Relaxed structures: P4mm BaTiO3(100) on R-3m MgAl2Se4(0001)

5 cells of BaTiO3(100) on 6 of MgAl2Se4(0001), with [010] along [1-210]; the film is strained by −0.3% and −2.6% in the plane and +1.4% along its normal. The learned potential PET-MAD placed the film on the substrate, for up to three pairs of terminations. DFT then relaxed up to 6 Å on each side of the interface, with the rest of the substrate held and the rest of the film rigid, and the same atoms of each slab alone.

The interface (24 Al, 25 Ba, 12 Mg, 75 O, 48 Se and 25 Ti atoms), relaxed in r2SCAN+rVV10:
209
Lattice="3.8742 0 0 0 20.1307 0 0 0 57.6" pbc="T T F"
Se 1.94 1.104 6.819
Se 0.003 4.459 6.819
Se 1.94 7.814 6.819
Se 0.003 11.169 6.819
Se 1.94 14.524 6.819
Se 0.003 17.88 6.819
Al 0.003 2.222 7.879
Al 1.94 5.577 7.879
Al 0.003 8.932 7.879
Al 1.94 12.288 7.879
Al 0.003 15.643 7.879
Al 1.94 18.998 7.879
Se 0.001 2.236 10.162
Se 1.938 5.591 10.162
Se 0.001 8.946 10.162
Se 1.938 12.301 10.162
Se 0.001 15.656 10.162
Se 1.938 19.012 10.162
Mg 1.937 1.118 11.596
Mg 0 4.473 11.596
Mg 1.937 7.829 11.596
Mg 0 11.184 11.596
Mg 1.937 14.539 11.596
Mg 0 17.894 11.596
Se 0 0 13.029
Se 1.937 3.355 13.029
Se 0 6.71 13.029
Se 1.937 10.065 13.029
Se 0 13.421 13.029
Se 1.937 16.776 13.029
Al 0 0 15.314
Al 1.937 3.355 15.314
Al 0 6.71 15.314
Al 1.937 10.065 15.314
Al 0 13.421 15.314
Al 1.937 16.776 15.314
Se 1.937 1.118 16.366
Se 0 4.473 16.366
Se 1.937 7.829 16.366
Se 0 11.184 16.366
Se 1.937 14.539 16.366
Se 0 17.894 16.366
Se 0 0 19.684
Se 1.937 3.355 19.684
Se 0 6.71 19.684
Se 1.937 10.065 19.684
Se 0 13.421 19.684
Se 1.937 16.776 19.684
Al 1.937 1.118 20.736
Al 0 4.473 20.736
Al 1.937 7.829 20.736
Al 0 11.184 20.736
Al 1.937 14.539 20.736
Al 0 17.894 20.736
Se 1.937 1.118 23.021
Se 0 4.473 23.021
Se 1.937 7.829 23.021
Se 0 11.184 23.021
Se 1.937 14.539 23.021
Se 0 17.894 23.021
Mg 0 0 24.453
Mg 1.937 3.355 24.453
Mg 0 6.71 24.453
Mg 1.937 10.065 24.453
Mg 0 13.421 24.453
Mg 1.937 16.776 24.453
Se 0 2.24 25.9
Se 1.938 5.595 25.899
Se 3.874 8.948 25.886
Se 1.938 12.302 25.891
Se 0 15.657 25.898
Se 1.937 19.008 25.897
Al 0.002 2.267 28.184
Al 1.939 5.612 28.185
Al 0.001 8.957 28.168
Al 1.938 12.284 28.174
Al 0.003 15.647 28.18
Al 1.938 18.997 28.181
Se 0.001 0.008 29.202
Se 0.003 6.725 29.244
Se 1.936 10.06 29.249
Se 0.002 13.41 29.228
Se 1.939 3.383 29.256
Se 1.94 16.765 29.253
Ba 0.095 0.217 32.735
O 2.033 2.266 32.7
Ba 0.094 4.24 32.696
O 2.03 6.295 32.684
Ba 0.094 8.266 32.706
O 2.033 10.326 32.706
Ba 0.095 12.295 32.719
O 2.031 14.351 32.689
Ba 0.094 16.319 32.697
O 2.032 18.379 32.696
O 2.032 0.284 34.627
Ti 2.031 2.198 34.605
O 0.095 2.289 34.636
O 2.031 4.31 34.607
Ti 2.031 6.22 34.595
O 0.094 6.309 34.623
O 2.032 8.331 34.611
Ti 2.032 10.245 34.606
O 0.095 10.331 34.64
O 2.032 12.363 34.616
Ti 2.031 14.276 34.599
O 0.094 14.362 34.628
O 2.031 16.385 34.61
Ti 2.031 18.295 34.602
O 0.095 18.381 34.636
Ba 0.095 0.214 36.672
O 2.032 2.277 36.676
Ba 0.094 4.243 36.669
O 2.031 6.298 36.67
Ba 0.095 8.265 36.669
O 2.032 10.324 36.677
Ba 0.095 12.294 36.67
O 2.031 14.352 36.672
Ba 0.094 16.319 36.669
O 2.031 18.375 36.674
O 2.032 0.327 38.665
Ti 2.032 2.154 38.666
O 0.094 2.315 38.665
O 2.032 4.353 38.665
Ti 2.032 6.18 38.666
O 0.094 6.341 38.665
O 2.032 8.38 38.665
Ti 2.032 10.206 38.666
O 0.094 10.367 38.665
O 2.032 12.406 38.665
Ti 2.032 14.232 38.666
O 0.094 14.393 38.665
O 2.032 16.432 38.665
Ti 2.032 18.259 38.666
O 0.094 18.419 38.665
Ba 0.095 0.209 40.68
O 2.032 2.275 40.68
Ba 0.095 4.235 40.68
O 2.032 6.301 40.68
Ba 0.095 8.261 40.68
O 2.032 10.328 40.68
Ba 0.095 12.287 40.68
O 2.032 14.354 40.68
Ba 0.095 16.313 40.68
O 2.032 18.38 40.68
O 2.032 0.327 42.695
Ti 2.032 2.154 42.696
O 0.094 2.315 42.695
O 2.032 4.353 42.695
Ti 2.032 6.18 42.696
O 0.094 6.341 42.695
O 2.032 8.38 42.695
Ti 2.032 10.206 42.696
O 0.094 10.367 42.695
O 2.032 12.406 42.695
Ti 2.032 14.232 42.696
O 0.094 14.393 42.695
O 2.032 16.432 42.695
Ti 2.032 18.259 42.696
O 0.094 18.419 42.695
Ba 0.095 0.209 44.71
O 2.032 2.275 44.71
Ba 0.095 4.235 44.71
O 2.032 6.301 44.71
Ba 0.095 8.261 44.71
O 2.032 10.328 44.71
Ba 0.095 12.287 44.71
O 2.032 14.354 44.71
Ba 0.095 16.313 44.71
O 2.032 18.38 44.71
O 2.035 0.327 46.709
Ti 2.023 2.157 46.694
O 0.101 2.315 46.714
O 2.035 4.353 46.709
Ti 2.023 6.183 46.694
O 0.101 6.341 46.714
O 2.035 8.379 46.709
Ti 2.023 10.209 46.694
O 0.101 10.367 46.714
O 2.035 12.406 46.709
Ti 2.023 14.235 46.694
O 0.101 14.393 46.714
O 2.035 16.432 46.709
Ti 2.023 18.262 46.694
O 0.101 18.419 46.714
O 2.034 2.28 48.721
O 2.034 6.306 48.721
O 2.034 10.332 48.721
O 2.034 14.359 48.721
O 2.034 18.385 48.721
Ba 0.095 0.213 48.793
Ba 0.095 4.239 48.793
Ba 0.095 8.265 48.793
Ba 0.095 12.291 48.793
Ba 0.095 16.318 48.793
Ti 2.028 2.156 50.617
Ti 2.028 6.182 50.617
Ti 2.028 10.208 50.617
Ti 2.028 14.234 50.617
Ti 2.028 18.261 50.617
O 2.038 0.379 50.716
O 2.038 4.405 50.716
O 2.038 8.431 50.716
O 2.038 12.457 50.716
O 2.038 16.483 50.716
O 0.104 2.35 50.772
O 0.104 6.376 50.772
O 0.104 10.403 50.772
O 0.104 14.429 50.772
O 0.104 18.455 50.772

The strained slab of P4mm BaTiO3(100) alone (25 Ba, 75 O and 25 Ti atoms), relaxed in r2SCAN+rVV10:
125
Lattice="3.8742 0 0 0 20.1307 0 0 0 32" pbc="T T F"
Ba 0.094 0.216 6.984
O 2.032 2.274 6.956
Ba 0.094 4.242 6.984
O 2.032 6.3 6.956
Ba 0.094 8.268 6.984
O 2.032 10.326 6.956
Ba 0.094 12.294 6.984
O 2.032 14.352 6.956
Ba 0.094 16.32 6.984
O 2.032 18.378 6.956
O 2.032 0.284 8.879
Ti 2.031 2.196 8.872
O 0.095 2.285 8.895
O 2.032 4.31 8.879
Ti 2.031 6.222 8.873
O 0.095 6.311 8.895
O 2.032 8.337 8.879
Ti 2.031 10.248 8.872
O 0.095 10.337 8.895
O 2.032 12.363 8.879
Ti 2.031 14.274 8.873
O 0.095 14.363 8.895
O 2.032 16.389 8.879
Ti 2.031 18.3 8.872
O 0.095 18.389 8.895
Ba 0.095 0.217 10.94
O 2.032 2.274 10.93
Ba 0.094 4.243 10.94
O 2.032 6.3 10.93
Ba 0.095 8.269 10.94
O 2.032 10.326 10.93
Ba 0.094 12.295 10.94
O 2.032 14.352 10.93
Ba 0.094 16.321 10.94
O 2.032 18.379 10.93
O 2.032 0.329 12.932
Ti 2.032 2.156 12.932
O 0.094 2.317 12.932
O 2.032 4.355 12.932
Ti 2.032 6.182 12.932
O 0.094 6.343 12.932
O 2.032 8.381 12.932
Ti 2.032 10.208 12.932
O 0.094 10.369 12.932
O 2.032 12.408 12.932
Ti 2.032 14.234 12.932
O 0.094 14.395 12.932
O 2.032 16.434 12.932
Ti 2.032 18.26 12.932
O 0.094 18.421 12.932
Ba 0.095 0.21 14.946
O 2.032 2.277 14.947
Ba 0.095 4.237 14.946
O 2.032 6.303 14.947
Ba 0.095 8.263 14.946
O 2.032 10.329 14.947
Ba 0.095 12.289 14.946
O 2.032 14.355 14.947
Ba 0.095 16.315 14.946
O 2.032 18.381 14.947
O 2.032 0.329 16.962
Ti 2.032 2.156 16.962
O 0.094 2.317 16.962
O 2.032 4.355 16.962
Ti 2.032 6.182 16.962
O 0.094 6.343 16.962
O 2.032 8.381 16.962
Ti 2.032 10.208 16.962
O 0.094 10.369 16.962
O 2.032 12.408 16.962
Ti 2.032 14.234 16.962
O 0.094 14.395 16.962
O 2.032 16.434 16.962
Ti 2.032 18.26 16.962
O 0.094 18.421 16.962
Ba 0.095 0.21 18.976
O 2.032 2.277 18.977
Ba 0.095 4.237 18.976
O 2.032 6.303 18.977
Ba 0.095 8.263 18.976
O 2.032 10.329 18.977
Ba 0.095 12.289 18.976
O 2.032 14.355 18.977
Ba 0.095 16.315 18.976
O 2.032 18.381 18.977
O 2.035 0.329 20.976
Ti 2.023 2.159 20.961
O 0.101 2.317 20.98
O 2.035 4.355 20.976
Ti 2.023 6.185 20.961
O 0.101 6.343 20.98
O 2.035 8.381 20.976
Ti 2.023 10.211 20.961
O 0.101 10.369 20.98
O 2.035 12.407 20.976
Ti 2.023 14.237 20.961
O 0.101 14.395 20.98
O 2.035 16.433 20.976
Ti 2.023 18.263 20.961
O 0.101 18.421 20.98
O 2.034 2.282 22.988
O 2.034 6.308 22.988
O 2.034 10.334 22.988
O 2.034 14.36 22.988
O 2.034 18.387 22.988
Ba 0.095 0.215 23.06
Ba 0.095 4.241 23.06
Ba 0.095 8.267 23.06
Ba 0.095 12.293 23.06
Ba 0.095 16.32 23.06
Ti 2.028 2.158 24.883
Ti 2.028 6.184 24.883
Ti 2.028 10.21 24.883
Ti 2.028 14.236 24.883
Ti 2.028 18.262 24.883
O 2.038 0.38 24.983
O 0.104 2.352 25.039
O 2.038 4.406 24.983
O 0.104 6.378 25.039
O 2.038 8.433 24.983
O 0.104 10.404 25.039
O 2.038 12.459 24.983
O 0.104 14.431 25.039
O 2.038 16.485 24.983
O 0.104 18.457 25.039

The strained slab of P4mm BaTiO3(100) alone (25 Ba, 75 O and 25 Ti atoms), relaxed in r2SCAN+rVV10:
125
Lattice="3.8742 0 0 0 20.1307 0 0 0 32" pbc="T T F"
O 1.55 1.862 6.975
O 3.486 3.915 7.02
O 1.555 5.888 6.974
O 3.488 7.942 7.02
O 1.556 9.915 6.974
O 3.489 11.967 7.02
O 1.557 13.941 6.973
O 3.489 15.994 7.02
O 1.554 17.967 6.975
O 3.486 20.02 7.02
Ti 3.477 1.669 7.117
Ti 3.467 5.696 7.116
Ti 3.467 9.722 7.116
Ti 3.467 13.747 7.116
Ti 3.471 17.774 7.116
Ba 1.542 3.756 8.932
Ba 1.541 7.782 8.932
Ba 1.542 11.808 8.933
Ba 1.543 15.834 8.932
Ba 1.544 19.86 8.932
O 3.481 1.791 9.007
O 3.481 5.817 9.007
O 3.481 9.844 9.007
O 3.482 13.87 9.007
O 3.482 17.896 9.007
Ti 3.482 1.67 11.038
O 1.542 1.818 11.022
O 3.48 3.858 11.025
Ti 3.479 5.696 11.038
O 1.542 5.844 11.022
O 3.48 7.884 11.025
Ti 3.48 9.722 11.037
O 1.542 9.87 11.022
O 3.48 11.911 11.025
Ti 3.48 13.748 11.038
O 1.542 13.896 11.022
O 3.48 15.937 11.025
Ti 3.48 17.774 11.038
O 1.542 17.922 11.022
O 3.48 19.963 11.025
O 3.48 1.786 13.023
Ba 1.543 3.746 13.023
O 3.48 5.812 13.023
Ba 1.543 7.772 13.023
O 3.48 9.838 13.023
Ba 1.543 11.798 13.023
O 3.48 13.865 13.023
Ba 1.543 15.824 13.023
O 3.48 17.891 13.023
Ba 1.543 19.85 13.023
Ti 3.479 1.665 15.039
O 1.542 1.826 15.039
O 3.479 3.864 15.039
Ti 3.479 5.691 15.039
O 1.542 5.852 15.039
O 3.479 7.891 15.039
Ti 3.479 9.717 15.039
O 1.542 9.878 15.039
O 3.479 11.917 15.039
Ti 3.479 13.743 15.039
O 1.542 13.904 15.039
O 3.479 15.943 15.039
Ti 3.479 17.77 15.039
O 1.542 17.93 15.039
O 3.479 19.969 15.039
O 3.48 1.786 17.053
Ba 1.543 3.746 17.053
O 3.48 5.812 17.053
Ba 1.543 7.772 17.053
O 3.48 9.838 17.053
Ba 1.543 11.798 17.053
O 3.48 13.865 17.053
Ba 1.543 15.824 17.053
O 3.48 17.891 17.053
Ba 1.543 19.85 17.053
Ti 3.479 1.665 19.069
O 1.542 1.826 19.068
O 3.479 3.864 19.068
Ti 3.479 5.691 19.069
O 1.542 5.852 19.068
O 3.479 7.891 19.068
Ti 3.479 9.717 19.069
O 1.542 9.878 19.068
O 3.479 11.917 19.068
Ti 3.479 13.743 19.069
O 1.542 13.904 19.068
O 3.479 15.943 19.068
Ti 3.479 17.77 19.069
O 1.542 17.93 19.068
O 3.479 19.969 19.068
O 3.479 1.784 21.062
Ba 1.543 3.748 21.057
O 3.479 5.81 21.062
Ba 1.543 7.774 21.057
O 3.479 9.836 21.062
Ba 1.543 11.8 21.057
O 3.479 13.862 21.062
Ba 1.543 15.826 21.057
O 3.479 17.888 21.062
Ba 1.543 19.852 21.057
Ti 3.478 1.7 23.129
O 1.542 1.798 23.103
O 3.478 3.822 23.126
Ti 3.478 5.726 23.129
O 1.542 5.824 23.103
O 3.478 7.848 23.126
O 1.542 9.85 23.103
Ti 3.478 9.752 23.129
O 3.478 11.874 23.126
Ti 3.478 13.778 23.129
O 1.542 13.876 23.103
O 3.478 15.9 23.126
Ti 3.478 17.804 23.129
O 1.542 17.902 23.103
O 3.478 19.927 23.126
O 3.477 1.784 25.041
Ba 1.544 3.747 25.016
O 3.477 5.81 25.041
Ba 1.544 7.773 25.016
O 3.477 9.836 25.041
Ba 1.544 11.799 25.016
O 3.477 13.862 25.041
Ba 1.544 15.825 25.016
O 3.477 17.888 25.041
Ba 1.544 19.851 25.016
